Relaxed point defects in SnTe (Pnma)

Each is one defect in a periodic cell, named by the atoms that it adds and removes. Nearby atoms may have rearranged, and its site needn't be the most stable one. Unless it was free, the lattice is the bulk crystal's, which may come from another functional.

One interstitial Sn atom (Sn25Te24), loosely relaxed in r2SCAN+rVV10:
49
Lattice="0 0 9.4955 12.2558 0 0 0 13.2858 0" pbc="T T T"
Te 4.426 5.469 0.093
Te 4.397 10.075 0.124
Sn 1.508 5.562 0.415
Sn 1.474 10.017 0.379
Sn 1.113 1.075 0.717
Sn 6.437 2.018 1.66
Sn 7.629 5.636 1.998
Sn 7.865 12.852 2.045
Te 10.544 5.601 2.147
Sn 7.63 9.829 2.125
Te 10.475 1.072 2.28
Te 10.536 10.077 2.275
Te 1.728 7.76 2.377
Te 1.503 3.312 2.557
Te 1.653 12.095 2.574
Sn 4.561 12.167 2.703
Sn 4.648 7.838 2.798
Sn 4.388 3.612 3.071
Sn 10.66 3.344 4.204
Sn 10.92 7.754 4.17
Sn 10.792 12.148 4.438
Te 7.736 3.453 4.488
Te 7.97 7.805 4.539
Te 4.419 1.122 4.762
Te 4.452 10.015 4.777
Te 7.869 12.259 4.969
Sn 1.504 1.159 5.101
Te 4.402 5.859 5.052
Sn 1.398 5.655 5.306
Sn 1.515 9.939 5.277
Sn 7.588 5.58 6.574
Sn 7.631 1.306 6.789
Sn 7.618 9.821 6.814
Te 10.578 1.288 6.888
Te 10.591 9.891 6.904
Te 10.568 5.571 6.988
Te 1.727 3.331 7.14
Te 1.662 12.182 7.188
Te 1.736 7.739 7.4
Sn 4.627 3.384 7.471
Sn 4.618 12.186 7.49
Sn 4.705 7.746 7.636
Te 7.791 12.251 8.727
Sn 10.755 12.177 8.765
Sn 10.929 3.318 9.008
Sn 10.784 7.708 9.049
Te 7.964 3.549 9.263
Te 4.223 1.116 9.444
Te 7.851 7.861 9.413

One interstitial Sn atom (Sn25Te24, charge +1, atomic moments summing to 0.6 μB), loosely relaxed in r2SCAN+rVV10:
49
Lattice="0 0 9.4955 12.2558 0 0 0 13.2858 0" pbc="T T T"
Te 4.394 10.024 0.047
Te 4.405 5.496 0.096
Sn 1.486 5.604 0.368
Sn 1.46 10.013 0.366
Sn 1.193 1.07 0.636
Sn 6.467 1.99 1.645
Sn 7.641 5.651 2.086
Sn 7.943 12.839 2.124
Te 10.554 5.599 2.184
Sn 7.635 9.787 2.152
Te 10.523 1.094 2.29
Te 10.546 10.091 2.297
Te 1.695 7.781 2.373
Te 1.512 3.331 2.48
Te 1.701 12.109 2.518
Sn 4.602 7.84 2.714
Sn 4.594 12.207 2.783
Sn 4.344 3.544 2.964
Sn 10.686 3.333 4.247
Sn 10.896 7.763 4.202
Te 7.767 3.419 4.511
Sn 10.788 12.144 4.471
Te 7.941 7.825 4.552
Te 4.385 1.151 4.789
Te 4.461 9.979 4.773
Te 4.353 5.732 4.87
Te 7.864 12.258 5.045
Sn 1.46 1.16 5.129
Sn 1.532 9.969 5.208
Sn 1.352 5.621 5.28
Sn 7.564 5.557 6.554
Sn 7.651 1.314 6.849
Te 10.587 1.292 6.933
Sn 7.651 9.836 6.876
Te 10.607 9.896 6.929
Te 10.533 5.58 7.02
Te 1.707 3.335 7.166
Te 1.679 12.187 7.162
Te 1.758 7.756 7.293
Sn 4.626 12.179 7.447
Sn 4.608 3.423 7.457
Sn 4.704 7.752 7.608
Sn 10.781 12.176 8.799
Te 7.812 12.252 8.8
Sn 10.857 3.332 9.057
Sn 10.783 7.702 9.068
Te 7.898 3.614 9.274
Te 4.258 1.126 9.402
Te 7.856 7.852 9.472

One interstitial Sn atom (Sn25Te24, charge +3, atomic moments summing to 0.7 μB), loosely relaxed in r2SCAN+rVV10:
49
Lattice="0 0 9.4955 12.2558 0 0 0 13.2858 0" pbc="T T T"
Te 4.445 5.387 0.038
Te 4.391 9.911 0.093
Sn 1.525 5.545 0.411
Sn 1.432 9.944 0.399
Sn 1.271 1.006 0.539
Sn 6.094 2.636 1.357
Sn 7.675 5.666 1.868
Sn 7.632 9.897 1.983
Te 10.549 5.622 2.234
Sn 7.846 0.53 2.266
Te 10.552 10.06 2.262
Te 10.586 1.192 2.361
Te 1.72 7.704 2.396
Te 1.489 3.255 2.49
Te 1.726 12.097 2.469
Sn 4.634 7.797 2.702
Sn 4.627 12.127 2.676
Sn 4.161 3.362 3.322
Sn 10.837 7.802 4.22
Sn 10.65 3.415 4.372
Sn 10.872 12.117 4.374
Te 7.893 7.8 4.592
Te 7.733 3.397 4.68
Te 4.422 9.956 4.721
Te 7.885 12.257 4.719
Te 4.357 0.946 4.88
Te 4.331 5.679 4.917
Sn 1.397 1.003 5.194
Sn 1.493 9.917 5.241
Sn 1.298 5.644 5.253
Sn 7.585 1.237 6.745
Sn 7.606 5.586 6.659
Sn 7.622 9.808 6.698
Te 10.525 1.169 6.954
Te 10.587 5.629 7
Te 10.549 10.016 6.99
Te 1.653 3.295 7.085
Te 1.774 12.094 7.234
Sn 4.545 3.362 7.347
Te 1.789 7.728 7.292
Sn 4.73 12.026 7.476
Sn 4.733 7.697 7.623
Sn 11.131 3.313 8.905
Sn 10.779 12.189 8.965
Te 8.137 3.618 9.146
Sn 10.851 7.765 9.052
Te 4.229 1.061 9.345
Te 7.903 7.873 9.368
Te 7.845 12.156 9.456
